Relaxed structures from a DFT study of F on C's site at the Si core of the basal 30° Shockley partial in SiC (P63mc)

They can include metastable forms and reference structures, such as a clean host or a free molecule. Learned potentials proposed many of the starting structures, and made any amorphous part.

The defect in the perfect supercell (C447FSi448, charge -1), relaxed in r2SCAN:
896
Lattice="18.6574 -20.1532 -1.5388 18.6574 20.1532 1.5388 0 0 12.3107" pbc="T T T"
Si 17.783 -17.61 -0.014
C 17.77 -15.717 -0.006
Si 15.995 -15.106 0.001
Si 21.327 -15.096 -0.007
C 15.991 -13.214 -0.001
C 21.326 -13.208 -0.005
Si 14.216 -12.592 0.001
Si 19.544 -12.588 0
Si 24.876 -12.589 -0.005
C 14.213 -10.695 0
C 19.546 -10.691 -0.001
C 24.877 -10.695 -0.003
Si 10.661 -10.077 0
Si 15.991 -10.073 0
Si 21.323 -10.071 -0.002
Si 26.654 -10.074 -0.001
C 10.659 -8.187 -0.002
C 15.99 -8.183 -0.001
C 21.323 -8.181 -0.001
C 26.654 -8.186 0.001
Si 7.106 -7.559 -0.003
Si 12.436 -7.556 -0.002
Si 17.767 -7.554 -0.001
Si 23.1 -7.553 0
Si 28.431 -7.556 0.003
C 7.104 -5.664 -0.006
C 12.434 -5.661 -0.003
C 17.767 -5.659 -0.001
C 23.1 -5.659 0.001
C 28.432 -5.662 0.006
Si 5.327 -5.04 -0.008
Si 10.657 -5.038 -0.005
Si 15.99 -5.037 -0.002
Si 21.323 -5.037 0
Si 26.656 -5.037 0.004
Si 31.987 -5.039 0.008
C 5.32 -3.152 -0.009
C 31.991 -3.152 0.011
C 10.656 -3.149 -0.007
C 15.99 -3.149 -0.003
C 21.323 -3.148 0
C 26.657 -3.149 0.005
Si 3.542 -2.515 -0.019
Si 8.878 -2.517 -0.009
Si 14.212 -2.519 -0.004
Si 19.546 -2.519 -0.001
Si 24.88 -2.518 0.003
Si 30.217 -2.517 0.009
C 8.881 -0.623 -0.012
C 14.213 -0.625 -0.005
C 19.546 -0.625 -0.001
C 24.88 -0.624 0.003
C 30.219 -0.623 0.008
C 35.668 -0.603 0.045
Si 21.324 -0.002 0.001
Si 26.659 -0.001 0.005
Si 32.004 0.001 0.015
Si 2.588 0.122 1.347
C 18.687 -18.204 1.488
Si 20.441 -17.61 1.511
C 15.105 -15.727 1.537
C 20.439 -15.716 1.53
Si 18.65 -15.119 1.549
C 13.326 -13.222 1.54
C 18.657 -13.219 1.538
C 23.99 -13.216 1.535
Si 16.881 -12.592 1.541
Si 22.211 -12.585 1.535
C 11.548 -10.699 1.539
C 16.88 -10.694 1.538
C 22.213 -10.69 1.536
Si 13.326 -10.075 1.539
Si 18.657 -10.072 1.538
Si 23.989 -10.072 1.537
C 7.993 -8.189 1.536
C 13.324 -8.185 1.537
C 18.656 -8.182 1.538
C 23.989 -8.183 1.539
C 29.319 -8.189 1.542
Si 9.77 -7.556 1.536
Si 15.101 -7.555 1.537
Si 20.434 -7.553 1.538
Si 25.766 -7.554 1.54
C 9.768 -5.661 1.534
C 15.1 -5.66 1.537
C 20.434 -5.658 1.539
C 25.767 -5.66 1.542
C 31.098 -5.665 1.547
Si 7.99 -5.037 1.533
Si 13.323 -5.038 1.536
Si 18.656 -5.037 1.538
Si 23.99 -5.037 1.541
Si 29.323 -5.037 1.545
C 7.987 -3.149 1.529
C 13.323 -3.149 1.534
C 18.657 -3.148 1.538
C 23.99 -3.148 1.541
C 29.324 -3.15 1.546
Si 6.207 -2.515 1.526
Si 11.544 -2.518 1.532
Si 16.879 -2.519 1.536
Si 22.213 -2.519 1.54
Si 27.549 -2.518 1.544
Si 32.886 -2.517 1.549
C 6.21 -0.621 1.516
C 11.546 -0.624 1.531
C 16.88 -0.625 1.536
C 22.213 -0.625 1.54
C 27.548 -0.624 1.543
C 32.899 -0.623 1.543
Si 7.986 0.002 1.525
Si 13.323 -0.002 1.533
Si 18.657 -0.003 1.538
Si 23.992 -0.002 1.541
Si 29.331 0 1.547
C 7.994 1.891 1.527
C 13.325 1.886 1.534
C 18.657 1.885 1.538
C 23.99 1.886 1.541
C 29.321 1.889 1.543
C 34.665 1.892 1.549
C 2.695 1.977 1.503
Si 9.769 2.519 1.531
Si 15.102 2.516 1.536
Si 20.435 2.515 1.539
Si 25.769 2.517 1.543
Si 31.101 2.517 1.545
Si 4.459 2.55 1.519
C 4.456 4.442 1.527
C 9.772 4.414 1.533
C 15.102 4.409 1.537
C 20.434 4.409 1.54
C 25.766 4.412 1.542
C 31.097 4.415 1.543
Si 7.995 5.04 1.532
Si 13.325 5.034 1.536
Si 18.657 5.031 1.539
Si 23.99 5.033 1.541
Si 29.323 5.037 1.542
C 7.996 6.93 1.534
C 13.325 6.922 1.538
C 18.657 6.918 1.539
C 23.989 6.922 1.539
C 29.319 6.927 1.54
Si 16.879 7.548 1.539
Si 22.212 7.55 1.539
Si 11.548 7.555 1.537
Si 27.543 7.556 1.54
C 11.549 9.45 1.539
C 16.879 9.441 1.541
C 22.212 9.443 1.538
C 27.541 9.452 1.538
Si 13.325 10.072 1.54
Si 18.657 10.061 1.54
Si 23.988 10.07 1.537
C 18.657 11.946 1.54
C 13.326 11.959 1.543
C 23.987 11.958 1.536
Si 15.103 12.587 1.543
Si 20.435 12.575 1.536
C 15.104 14.479 1.545
C 20.436 14.465 1.532
Si 18.651 15.066 1.532
C 18.665 16.956 1.541
Si 34.695 -0.004 1.552
Si 16.909 17.646 1.563
C 3.459 -0.602 2.973
Si 5.274 0.008 3.026
Si 17.762 -17.719 3.091
C 17.765 -15.749 3.083
Si 16.002 -15.121 3.082
Si 21.322 -15.104 3.069
C 15.991 -13.221 3.079
C 21.325 -13.213 3.073
Si 14.217 -12.594 3.079
Si 19.544 -12.591 3.076
Si 24.876 -12.59 3.074
C 14.214 -10.697 3.077
C 19.546 -10.693 3.076
C 24.878 -10.695 3.076
Si 10.66 -10.076 3.077
Si 15.991 -10.075 3.077
Si 21.322 -10.072 3.076
Si 26.654 -10.074 3.077
C 10.658 -8.187 3.075
C 15.99 -8.184 3.076
C 21.323 -8.182 3.077
C 26.655 -8.186 3.079
Si 7.104 -7.557 3.075
Si 12.435 -7.556 3.075
Si 17.767 -7.554 3.076
Si 23.1 -7.553 3.078
Si 28.432 -7.556 3.081
C 7.1 -5.661 3.071
C 12.434 -5.66 3.074
C 17.767 -5.659 3.076
C 23.1 -5.659 3.079
C 28.433 -5.662 3.083
Si 5.321 -5.036 3.072
Si 10.656 -5.037 3.073
Si 15.99 -5.037 3.075
Si 21.323 -5.037 3.078
Si 26.657 -5.037 3.081
Si 31.989 -5.037 3.086
C 31.992 -3.15 3.088
C 5.308 -3.143 3.061
C 10.655 -3.149 3.07
C 15.99 -3.149 3.075
C 21.324 -3.148 3.078
C 26.657 -3.149 3.082
Si 3.519 -2.504 3.055
Si 8.875 -2.517 3.067
Si 14.212 -2.519 3.073
Si 19.546 -2.519 3.077
Si 24.881 -2.518 3.08
Si 30.218 -2.516 3.085
C 35.478 -0.68 3.089
C 8.877 -0.623 3.063
C 14.213 -0.625 3.072
C 19.547 -0.625 3.077
C 24.88 -0.624 3.08
C 30.219 -0.623 3.083
Si 10.654 -0.001 3.068
Si 15.99 -0.003 3.074
Si 21.325 -0.002 3.078
Si 26.66 -0.001 3.082
Si 32.01 -0.001 3.094
C 5.324 1.897 3.058
C 10.658 1.887 3.07
C 15.991 1.885 3.075
C 21.324 1.886 3.079
C 26.656 1.887 3.082
C 31.985 1.889 3.079
Si 7.1 2.52 3.066
Si 12.435 2.517 3.073
Si 17.768 2.515 3.077
Si 23.102 2.516 3.08
Si 28.436 2.517 3.083
Si 33.76 2.529 3.088
C 7.108 4.417 3.07
C 12.437 4.411 3.074
C 17.768 4.408 3.077
C 23.101 4.41 3.079
C 28.432 4.414 3.081
Si 5.332 5.049 3.07
Si 10.659 5.036 3.073
Si 15.991 5.032 3.076
Si 21.324 5.032 3.078
Si 26.657 5.035 3.08
Si 31.989 5.039 3.081
C 10.66 6.925 3.075
C 15.99 6.918 3.078
C 21.323 6.919 3.078
C 26.654 6.924 3.079
Si 19.546 7.547 3.078
Si 8.883 7.559 3.074
Si 14.213 7.551 3.077
Si 24.878 7.553 3.078
Si 30.209 7.558 3.079
C 14.212 9.444 3.079
C 19.546 9.439 3.079
C 24.876 9.448 3.077
C 8.884 9.454 3.076
Si 10.661 10.076 3.078
Si 15.989 10.064 3.08
Si 21.323 10.062 3.078
Si 26.653 10.075 3.077
C 15.988 11.948 3.082
C 21.323 11.948 3.076
Si 12.439 12.595 3.082
Si 17.764 12.569 3.08
Si 23.1 12.583 3.075
C 17.766 14.454 3.083
C 23.102 14.477 3.072
Si 15.993 15.101 3.083
Si 21.326 15.073 3.074
C 16.001 16.985 3.084
C 21.307 16.971 3.065
Si 19.499 17.331 3.138
F 19.254 18.902 3.434
Si 36.98 0.236 3.652
Si 20.431 -17.621 4.612
C 15.1 -15.725 4.628
C 20.438 -15.724 4.606
Si 18.65 -15.119 4.605
C 13.325 -13.222 4.619
C 18.658 -13.219 4.615
C 23.989 -13.221 4.611
Si 16.881 -12.593 4.615
Si 22.211 -12.588 4.611
C 11.548 -10.698 4.616
C 16.88 -10.694 4.616
C 22.213 -10.692 4.614
Si 13.326 -10.075 4.615
Si 18.657 -10.072 4.614
Si 23.988 -10.072 4.614
C 7.993 -8.189 4.613
C 13.324 -8.185 4.614
C 18.656 -8.182 4.615
C 23.989 -8.183 4.616
C 29.319 -8.189 4.619
Si 9.769 -7.556 4.614
Si 15.101 -7.555 4.615
Si 20.433 -7.553 4.615
Si 25.766 -7.554 4.618
C 9.767 -5.661 4.611
C 15.1 -5.66 4.614
C 20.434 -5.658 4.616
C 25.767 -5.66 4.62
C 31.098 -5.665 4.624
Si 7.988 -5.036 4.61
Si 13.323 -5.038 4.613
Si 18.656 -5.037 4.615
Si 23.99 -5.036 4.618
Si 29.323 -5.037 4.622
C 7.983 -3.147 4.604
C 13.322 -3.149 4.612
C 18.657 -3.148 4.615
C 23.991 -3.148 4.619
C 29.324 -3.149 4.624
Si 6.2 -2.514 4.598
Si 11.544 -2.519 4.609
Si 16.879 -2.519 4.614
Si 22.214 -2.519 4.617
Si 27.549 -2.518 4.621
Si 32.877 -2.507 4.634
C 6.186 -0.619 4.577
C 11.546 -0.624 4.607
C 16.88 -0.625 4.614
C 22.214 -0.624 4.617
C 27.548 -0.624 4.621
C 32.874 -0.619 4.642
Si 2.636 -0.003 4.568
Si 7.974 0 4.593
Si 13.323 -0.002 4.61
Si 18.657 -0.003 4.615
Si 23.993 -0.002 4.619
Si 29.33 -0.001 4.623
C 2.654 1.893 4.596
C 7.991 1.889 4.604
C 13.325 1.886 4.611
C 18.657 1.885 4.616
C 23.99 1.886 4.619
C 29.322 1.888 4.622
C 34.6 1.923 4.63
Si 4.431 2.522 4.6
Si 9.767 2.518 4.608
Si 15.101 2.515 4.614
Si 20.435 2.515 4.617
Si 25.769 2.517 4.62
Si 31.106 2.517 4.623
C 4.443 4.421 4.606
C 9.771 4.413 4.611
C 15.102 4.409 4.615
C 20.434 4.409 4.617
C 25.767 4.412 4.619
C 31.099 4.415 4.621
Si 7.994 5.039 4.61
Si 13.325 5.033 4.614
Si 18.657 5.031 4.617
Si 23.991 5.033 4.618
Si 29.324 5.036 4.62
C 7.996 6.929 4.612
C 13.325 6.921 4.615
C 18.657 6.917 4.617
C 23.989 6.922 4.617
C 29.319 6.927 4.618
Si 16.879 7.548 4.617
Si 22.212 7.549 4.617
Si 11.548 7.555 4.614
Si 27.543 7.556 4.617
C 11.548 9.449 4.616
C 16.878 9.439 4.619
C 22.212 9.442 4.617
C 27.541 9.452 4.616
Si 13.325 10.071 4.618
Si 18.656 10.06 4.62
Si 23.988 10.069 4.616
C 18.654 11.944 4.624
C 13.325 11.959 4.621
C 23.987 11.957 4.615
Si 15.103 12.586 4.622
Si 20.435 12.57 4.619
C 15.105 14.479 4.625
C 20.432 14.456 4.618
Si 16.871 17.603 4.638
C 18.677 -18.228 4.659
C 0.915 -0.681 4.653
Si 34.696 0.035 4.655
Si 18.633 15.023 4.659
C 18.621 16.867 4.682
Si 21.321 -15.108 6.144
C 21.325 -13.216 6.15
Si 19.546 -12.588 6.15
Si 24.876 -12.592 6.149
C 7.104 -5.664 6.15
Si 5.326 -5.039 6.148
C 5.324 -3.151 6.142
C 10.655 -3.149 6.147
Si 3.544 -2.517 6.137
Si 8.875 -2.517 6.143
C 3.547 -0.623 6.112
C 8.873 -0.623 6.134
C 14.213 -0.625 6.149
Si 5.316 0.002 6.129
Si 10.653 -0.001 6.142
Si 37.264 0.037 6.119
C 5.328 1.892 6.138
C 10.658 1.887 6.146
Si 7.101 2.52 6.142
Si 12.435 2.517 6.15
C 7.107 4.417 6.147
Si 5.328 5.041 6.146
C 23.098 14.481 6.15
C 21.319 16.985 6.142
Si 17.777 -17.617 6.163
C 17.765 -15.722 6.158
Si 15.991 -15.106 6.16
C 15.991 -13.215 6.158
Si 14.215 -12.592 6.156
C 14.213 -10.695 6.155
C 19.547 -10.691 6.153
C 24.878 -10.696 6.152
Si 10.66 -10.076 6.154
Si 15.992 -10.074 6.154
Si 21.323 -10.07 6.152
Si 26.654 -10.075 6.154
C 10.659 -8.187 6.153
C 15.99 -8.183 6.153
C 21.323 -8.181 6.154
C 26.654 -8.186 6.156
Si 7.105 -7.558 6.152
Si 12.435 -7.556 6.153
Si 17.767 -7.554 6.154
Si 23.1 -7.553 6.155
Si 28.432 -7.556 6.158
C 12.434 -5.66 6.152
C 17.767 -5.659 6.154
C 23.1 -5.658 6.156
C 28.433 -5.661 6.161
Si 10.656 -5.037 6.15
Si 15.989 -5.037 6.153
Si 21.323 -5.036 6.155
Si 26.657 -5.036 6.159
Si 31.984 -5.038 6.166
C 31.985 -3.152 6.17
C 15.99 -3.149 6.152
C 21.324 -3.148 6.156
C 26.658 -3.148 6.16
Si 14.212 -2.519 6.151
Si 19.546 -2.519 6.154
Si 24.881 -2.518 6.158
Si 30.213 -2.516 6.166
C 35.511 -0.653 6.209
C 19.547 -0.625 6.154
C 24.881 -0.624 6.158
C 30.206 -0.624 6.168
Si 15.99 -0.003 6.152
Si 21.325 -0.002 6.156
Si 26.661 -0.001 6.161
Si 31.989 0 6.168
C 15.991 1.885 6.152
C 21.324 1.886 6.156
C 26.656 1.887 6.16
C 31.976 1.89 6.172
Si 17.768 2.515 6.154
Si 23.102 2.516 6.157
Si 28.436 2.517 6.161
Si 33.75 2.532 6.164
C 12.437 4.411 6.152
C 17.768 4.408 6.155
C 23.101 4.41 6.157
C 28.432 4.413 6.159
Si 10.659 5.036 6.15
Si 15.991 5.032 6.154
Si 21.324 5.031 6.156
Si 26.657 5.035 6.158
Si 31.987 5.04 6.161
C 10.661 6.925 6.152
C 15.99 6.918 6.156
C 21.323 6.918 6.156
C 26.654 6.924 6.156
Si 19.546 7.547 6.157
Si 8.884 7.559 6.151
Si 14.212 7.55 6.155
Si 24.878 7.553 6.156
Si 30.208 7.559 6.157
C 14.211 9.443 6.157
C 19.546 9.439 6.158
C 24.876 9.448 6.155
C 8.885 9.454 6.154
Si 10.661 10.076 6.155
Si 15.987 10.062 6.159
Si 21.323 10.064 6.158
Si 26.653 10.075 6.154
C 15.983 11.944 6.162
C 21.324 11.949 6.158
Si 12.439 12.595 6.16
Si 17.759 12.561 6.173
Si 23.099 12.588 6.153
C 17.75 14.436 6.19
Si 15.985 15.1 6.173
Si 21.321 15.101 6.151
C 15.985 16.982 6.178
Si 19.537 17.603 6.169
C 18.66 -18.256 7.696
Si 20.435 -17.627 7.676
C 15.102 -15.733 7.7
C 20.435 -15.727 7.683
Si 18.656 -15.1 7.686
C 13.326 -13.223 7.696
C 18.66 -13.211 7.691
C 23.99 -13.219 7.687
Si 16.881 -12.588 7.694
Si 22.213 -12.585 7.686
C 11.548 -10.699 7.693
C 16.88 -10.692 7.694
C 22.213 -10.69 7.69
Si 13.326 -10.074 7.693
Si 18.658 -10.071 7.692
Si 23.989 -10.071 7.691
C 7.994 -8.19 7.691
C 13.324 -8.185 7.692
C 18.657 -8.181 7.692
C 23.989 -8.182 7.693
C 29.319 -8.189 7.697
Si 9.771 -7.557 7.691
Si 15.101 -7.554 7.692
Si 20.434 -7.552 7.693
Si 25.766 -7.554 7.695
C 9.769 -5.662 7.689
C 15.1 -5.659 7.692
C 20.434 -5.658 7.694
C 25.767 -5.66 7.697
C 31.096 -5.664 7.705
Si 7.992 -5.038 7.688
Si 13.323 -5.038 7.691
Si 18.656 -5.037 7.693
Si 23.99 -5.036 7.696
Si 29.322 -5.037 7.702
C 7.992 -3.15 7.684
C 13.322 -3.149 7.689
C 18.656 -3.148 7.693
C 23.99 -3.148 7.697
C 29.323 -3.149 7.705
Si 6.213 -2.517 7.679
Si 11.544 -2.519 7.686
Si 16.879 -2.519 7.691
Si 22.214 -2.518 7.695
Si 27.548 -2.518 7.701
Si 32.877 -2.519 7.709
C 0.879 -0.617 7.682
C 6.22 -0.623 7.666
C 11.545 -0.624 7.682
C 16.879 -0.625 7.691
C 22.213 -0.624 7.695
C 27.546 -0.624 7.703
C 32.87 -0.625 7.715
Si 2.65 0.001 7.656
Si 7.992 0.001 7.676
Si 13.323 -0.002 7.687
Si 18.657 -0.003 7.693
Si 23.992 -0.002 7.697
Si 29.327 0 7.706
Si 34.648 -0.002 7.719
C 2.673 1.893 7.679
C 7.995 1.89 7.681
C 13.325 1.886 7.689
C 18.657 1.885 7.693
C 23.99 1.886 7.697
C 29.318 1.888 7.705
C 34.651 1.894 7.703
Si 4.441 2.52 7.68
Si 9.77 2.519 7.685
Si 15.101 2.515 7.691
Si 20.435 2.515 7.695
Si 25.769 2.517 7.698
Si 31.098 2.517 7.705
C 4.444 4.419 7.685
C 9.773 4.414 7.689
C 15.102 4.409 7.693
C 20.434 4.408 7.695
C 25.767 4.412 7.697
C 31.095 4.415 7.701
Si 7.995 5.039 7.686
Si 13.325 5.034 7.691
Si 18.657 5.031 7.694
Si 23.991 5.033 7.696
Si 29.321 5.037 7.698
C 7.997 6.929 7.689
C 13.325 6.921 7.693
C 18.657 6.918 7.695
C 23.989 6.921 7.695
C 29.318 6.927 7.696
Si 16.879 7.548 7.695
Si 22.212 7.55 7.695
Si 11.548 7.555 7.692
Si 27.543 7.556 7.695
C 11.548 9.449 7.694
C 16.879 9.441 7.697
C 22.212 9.443 7.696
C 27.541 9.452 7.693
Si 13.324 10.071 7.696
Si 18.658 10.06 7.7
Si 23.988 10.071 7.694
C 18.658 11.943 7.704
C 13.324 11.958 7.7
C 23.987 11.959 7.693
Si 15.1 12.586 7.702
Si 20.432 12.585 7.695
C 15.098 14.477 7.709
C 20.431 14.478 7.692
Si 18.65 15.099 7.707
C 18.648 16.982 7.709
Si 16.872 17.627 7.718
Si 17.771 -17.607 9.219
C 17.768 -15.713 9.222
Si 15.992 -15.106 9.233
Si 21.326 -15.095 9.217
C 15.991 -13.215 9.233
C 21.327 -13.208 9.224
Si 14.215 -12.591 9.234
Si 19.547 -12.583 9.229
Si 24.877 -12.589 9.226
C 14.213 -10.695 9.232
C 19.547 -10.689 9.231
C 24.878 -10.694 9.229
Si 10.661 -10.077 9.232
Si 15.991 -10.072 9.232
Si 21.323 -10.07 9.23
Si 26.654 -10.074 9.231
C 10.659 -8.187 9.231
C 15.99 -8.182 9.231
C 21.323 -8.181 9.231
C 26.654 -8.186 9.234
Si 7.106 -7.559 9.23
Si 12.436 -7.556 9.231
Si 17.767 -7.553 9.231
Si 23.1 -7.553 9.232
Si 28.431 -7.556 9.236
C 7.105 -5.664 9.227
C 12.435 -5.661 9.23
C 17.767 -5.658 9.232
C 23.101 -5.658 9.234
C 28.431 -5.662 9.239
Si 5.328 -5.039 9.225
Si 10.657 -5.038 9.228
Si 15.989 -5.037 9.231
Si 21.323 -5.036 9.233
Si 26.656 -5.037 9.237
Si 31.986 -5.038 9.244
C 5.329 -3.151 9.221
C 10.657 -3.15 9.226
C 15.989 -3.149 9.23
C 21.323 -3.148 9.233
C 26.656 -3.149 9.239
Si 3.552 -2.517 9.213
Si 8.879 -2.518 9.222
Si 14.211 -2.519 9.228
Si 19.546 -2.519 9.232
Si 24.88 -2.518 9.236
Si 30.215 -2.517 9.245
C 3.567 -0.623 9.184
C 8.885 -0.624 9.216
C 14.212 -0.625 9.227
C 19.546 -0.625 9.232
C 24.879 -0.624 9.237
C 30.218 -0.623 9.249
Si 0.008 0.003 9.217
Si 5.335 0.003 9.204
Si 10.659 -0.001 9.222
Si 15.99 -0.003 9.229
Si 21.324 -0.002 9.233
Si 26.658 -0.001 9.239
C 5.337 1.893 9.217
C 10.661 1.888 9.224
C 15.991 1.885 9.23
C 21.323 1.885 9.234
C 26.654 1.888 9.239
C 31.988 1.89 9.246
Si 7.108 2.522 9.22
Si 12.436 2.517 9.227
Si 17.768 2.515 9.232
Si 23.102 2.516 9.235
Si 28.433 2.518 9.241
Si 33.767 2.521 9.242
C 7.109 4.418 9.225
C 12.438 4.411 9.23
C 17.768 4.408 9.233
C 23.101 4.41 9.235
C 28.431 4.414 9.238
Si 5.331 5.043 9.222
Si 10.66 5.037 9.228
Si 15.991 5.032 9.232
Si 21.324 5.031 9.234
Si 26.656 5.036 9.236
Si 31.985 5.039 9.238
C 10.661 6.926 9.23
C 15.991 6.919 9.233
C 21.323 6.918 9.234
C 26.654 6.925 9.234
Si 19.547 7.547 9.235
Si 8.884 7.559 9.229
Si 14.214 7.552 9.232
Si 24.878 7.554 9.234
Si 30.208 7.558 9.234
C 14.214 9.446 9.235
C 19.547 9.439 9.236
C 24.877 9.448 9.233
C 8.885 9.454 9.231
Si 10.661 10.076 9.233
Si 15.991 10.068 9.236
Si 21.323 10.068 9.234
Si 26.653 10.075 9.232
C 15.99 11.954 9.24
C 21.323 11.955 9.233
Si 12.438 12.595 9.239
Si 17.767 12.584 9.24
Si 23.097 12.592 9.23
C 17.766 14.475 9.245
C 23.096 14.487 9.227
Si 15.989 15.105 9.248
Si 21.318 15.114 9.227
C 21.317 17.001 9.221
Si 19.538 17.647 9.234
C 31.99 -3.15 9.251
C 35.549 -0.623 9.252
Si 32.003 0.001 9.254
C 15.989 16.986 9.256
C 18.671 -18.181 10.741
Si 20.446 -17.573 10.748
C 0.923 -0.629 10.73
C 6.228 -0.622 10.745
Si 2.689 0.002 10.716
C 15.106 -15.733 10.774
C 20.442 -15.693 10.754
Si 18.656 -15.096 10.765
C 13.327 -13.223 10.773
C 18.657 -13.208 10.768
C 23.991 -13.214 10.763
Si 16.88 -12.586 10.772
Si 22.212 -12.584 10.766
C 11.548 -10.699 10.771
C 16.879 -10.69 10.771
C 22.212 -10.69 10.768
Si 13.326 -10.074 10.771
Si 18.657 -10.071 10.771
Si 23.989 -10.071 10.769
C 7.994 -8.19 10.769
C 13.324 -8.185 10.77
C 18.657 -8.181 10.77
C 23.989 -8.183 10.771
C 29.319 -8.189 10.775
Si 9.771 -7.557 10.769
Si 15.101 -7.554 10.77
Si 20.434 -7.553 10.771
Si 25.766 -7.554 10.773
C 9.769 -5.662 10.767
C 15.101 -5.66 10.77
C 20.434 -5.658 10.771
C 25.766 -5.66 10.775
C 31.096 -5.665 10.781
Si 7.992 -5.038 10.765
Si 13.323 -5.038 10.769
Si 18.656 -5.037 10.771
Si 23.99 -5.036 10.774
Si 29.321 -5.038 10.779
C 7.991 -3.15 10.763
C 29.323 -3.15 10.781
C 13.323 -3.149 10.767
C 18.656 -3.148 10.771
C 23.99 -3.148 10.774
Si 6.213 -2.516 10.759
Si 11.545 -2.519 10.765
Si 16.879 -2.519 10.769
Si 22.213 -2.519 10.773
Si 27.547 -2.518 10.778
Si 32.888 -2.514 10.789
C 11.547 -0.624 10.763
C 16.879 -0.625 10.769
C 22.213 -0.625 10.773
C 27.547 -0.624 10.778
C 32.911 -0.62 10.798
Si 7.998 0.001 10.754
Si 13.323 -0.002 10.766
Si 18.657 -0.003 10.771
Si 23.991 -0.002 10.775
Si 29.328 0 10.782
Si 34.712 0.008 10.809
C 2.672 1.899 10.754
C 8 1.891 10.758
C 13.325 1.886 10.767
C 18.657 1.885 10.771
C 23.989 1.886 10.774
C 29.322 1.889 10.78
C 34.661 1.897 10.782
Si 4.446 2.528 10.754
Si 9.773 2.52 10.763
Si 15.102 2.516 10.769
Si 20.435 2.515 10.772
Si 25.767 2.517 10.776
Si 31.103 2.52 10.781
C 4.446 4.425 10.761
C 9.774 4.415 10.766
C 15.102 4.409 10.77
C 20.434 4.408 10.772
C 25.766 4.412 10.775
C 31.096 4.416 10.777
Si 7.997 5.041 10.764
Si 13.325 5.034 10.769
Si 18.657 5.031 10.772
Si 23.99 5.034 10.774
Si 29.321 5.037 10.776
C 7.997 6.93 10.767
C 13.325 6.922 10.771
C 18.657 6.917 10.773
C 23.989 6.922 10.772
C 29.319 6.928 10.774
Si 16.88 7.549 10.772
Si 11.548 7.556 10.77
Si 22.212 7.55 10.772
Si 27.543 7.556 10.773
C 16.88 9.442 10.774
C 22.212 9.444 10.771
C 11.549 9.45 10.772
C 27.541 9.452 10.771
Si 13.326 10.072 10.774
Si 18.658 10.064 10.774
Si 23.988 10.072 10.771
C 13.326 11.96 10.777
C 18.658 11.95 10.775
C 23.987 11.96 10.769
Si 15.103 12.59 10.78
Si 20.433 12.588 10.771
C 15.103 14.483 10.787
C 20.433 14.482 10.768
Si 18.656 15.11 10.775
C 18.659 16.997 10.782
Si 16.885 17.636 10.785
C 3.582 -0.625 12.243
Si 5.338 0.005 12.281
Si 10.657 0 12.302
Si 15.99 -0.003 12.307
Si 0.197 0.118 12.29
C 5.339 1.898 12.291
C 10.66 1.888 12.303
C 15.991 1.885 12.308
C 21.323 1.885 12.312
C 26.655 1.888 12.315
C 31.992 1.891 12.319
Si 7.11 2.524 12.295
Si 12.436 2.517 12.306
Si 17.768 2.515 12.31
Si 23.101 2.516 12.313
Si 28.434 2.518 12.317
Si 33.773 2.521 12.321
C 7.111 4.42 12.301
C 12.437 4.412 12.307
C 17.768 4.408 12.31
C 23.1 4.41 12.312
C 28.431 4.414 12.315
Si 10.66 5.037 12.306
Si 15.991 5.032 12.31
Si 21.324 5.031 12.311
Si 26.656 5.036 12.313
Si 31.988 5.038 12.315
Si 5.335 5.051 12.299
C 10.661 6.926 12.308
C 15.991 6.919 12.31
C 21.323 6.919 12.311
C 26.654 6.925 12.312
Si 19.546 7.548 12.311
Si 8.883 7.559 12.307
Si 14.213 7.552 12.31
Si 24.878 7.553 12.311
Si 30.208 7.558 12.312
C 14.213 9.446 12.312
C 19.547 9.44 12.312
C 24.877 9.448 12.31
C 8.884 9.454 12.309
Si 10.661 10.076 12.311
Si 15.991 10.066 12.313
Si 21.323 10.066 12.309
Si 26.653 10.074 12.31
C 15.991 11.951 12.315
C 21.324 11.952 12.308
Si 12.438 12.595 12.316
Si 17.766 12.578 12.311
Si 23.099 12.59 12.307
C 17.765 14.469 12.309
C 23.099 14.484 12.304
Si 15.994 15.114 12.323
Si 21.322 15.107 12.303
C 16.007 17.006 12.333
C 21.325 16.994 12.298
Si 19.556 17.634 12.312
